Relaxed crystal structures

CaV2O6 (C2/m), relaxed in r2SCAN:
{"group": "C2/m", "cell": {"a": 9.357, "b": 3.58, "c": 7.127, "beta": 111.78}, "sites": [["Ca", "2a", 0, 0, 0], ["V", "4i", 0.1882, 0, 0.6383], ["O", "4i", 0.0307, 0, 0.6927], ["O", "4i", 0.3318, 0, 0.8644], ["O", "4i", 0.3027, 0, 0.4349]]}

CaV4O11 (C2/m), relaxed in r2SCAN:
{"group": "C2/m", "cell": {"a": 10.058, "b": 3.603, "c": 13.787, "beta": 114.82}, "sites": [["Ca", "2a", 0, 0, 0], ["V", "4i", 0.8161, 0, 0.1843], ["V", "4i", 0.3461, 0, 0.3751], ["O", "4i", 0.9526, 0, 0.1512], ["O", "4i", 0.6604, 0, 0.0716], ["O", "4i", 0.8635, 0, 0.3404], ["O", "4i", 0.3044, 0, 0.2217], ["O", "4i", 0.2031, 0, 0.3943], ["O", "2d", 0, 0.5, 0.5]]}

CaV2O6 (C2/m), relaxed in r2SCAN:
{"group": "C2/m", "cell": {"a": 15.544, "b": 3.571, "c": 9.269, "beta": 110.05}, "sites": [["Ca", "4i", 0.1297, 0, 0.7297], ["V", "4i", 0.168, 0, 0.1411], ["V", "4i", 0.5943, 0, 0.3504], ["O", "4i", 0.1004, 0, 0.9643], ["O", "4i", 0.2762, 0, 0.1443], ["O", "4i", 0.6488, 0, 0.537], ["O", "4i", 0.4825, 0, 0.3218], ["O", "4i", 0.6698, 0, 0.211], ["O", "4i", 0.1041, 0, 0.2971]]}

CaV2O6 (P-3), relaxed in r2SCAN:
{"group": "P-3", "cell": {"a": 10.136, "c": 3.624}, "sites": [["Ca", "1a", 0, 0, 0], ["Ca", "2d", "1/3", "2/3", 0.2505], ["V", "6g", 0.6504, 0.0635, 0.2488], ["O", "6g", 0.7611, 0.9898, 0.2416], ["O", "6g", 0.7647, 0.2502, 0.2496], ["O", "6g", 0.5835, 0.0644, 0.7496]]}

V2O5 (P4/n), relaxed in r2SCAN:
{"group": "P4/n", "origin": 2, "cell": {"a": 6.328, "c": 4.419}, "sites": [["V", "2c", 0.25, 0.25, 0.8174], ["V", "2b", 0.25, 0.75, 0.5], ["O", "2c", 0.25, 0.25, 0.175], ["O", "8g", 0.2935, 0.5343, 0.7222]]}

CaV4O11 (Cmcm), relaxed in r2SCAN:
{"group": "Cmcm", "cell": {"a": 3.6, "b": 10.203, "c": 25.301}, "sites": [["Ca", "4a", 0, 0, 0], ["V", "8f", 0, 0.7094, 0.0911], ["V", "8f", 0, 0.1177, 0.1839], ["O", "8f", 0, 0.8613, 0.0728], ["O", "8f", 0, 0.6156, 0.0367], ["O", "8f", 0, 0.6597, 0.1684], ["O", "8f", 0, 0.1809, 0.11], ["O", "8f", 0, 0.9643, 0.1867], ["O", "4c", 0, 0.1768, 0.25]]}

CaV4O11 (C2/m), relaxed in r2SCAN:
{"group": "C2/m", "cell": {"a": 10.349, "b": 3.608, "c": 12.904, "beta": 102.46}, "sites": [["Ca", "2a", 0, 0, 0], ["V", "4i", 0.3404, 0, 0.1834], ["V", "4i", 0.8817, 0, 0.3785], ["O", "4i", 0.1814, 0, 0.1407], ["O", "4i", 0.4128, 0, 0.0789], ["O", "4i", 0.4044, 0, 0.3414], ["O", "4i", 0.873, 0, 0.2241], ["O", "4i", 0.7387, 0, 0.401], ["O", "2c", 0, 0, 0.5]]}

CaV4O11 (Cmcm), relaxed in r2SCAN:
{"group": "Cmcm", "cell": {"a": 3.604, "b": 10.927, "c": 25.005}, "sites": [["Ca", "4a", 0, 0, 0], ["V", "8f", 0, 0.2961, 0.0886], ["V", "8f", 0, 0.7187, 0.1813], ["O", "8f", 0, 0.1763, 0.0505], ["O", "8f", 0, 0.4207, 0.0495], ["O", "8f", 0, 0.2596, 0.1676], ["O", "8f", 0, 0.8006, 0.111], ["O", "8f", 0, 0.5755, 0.1762], ["O", "4c", 0, 0.7594, 0.25]]}
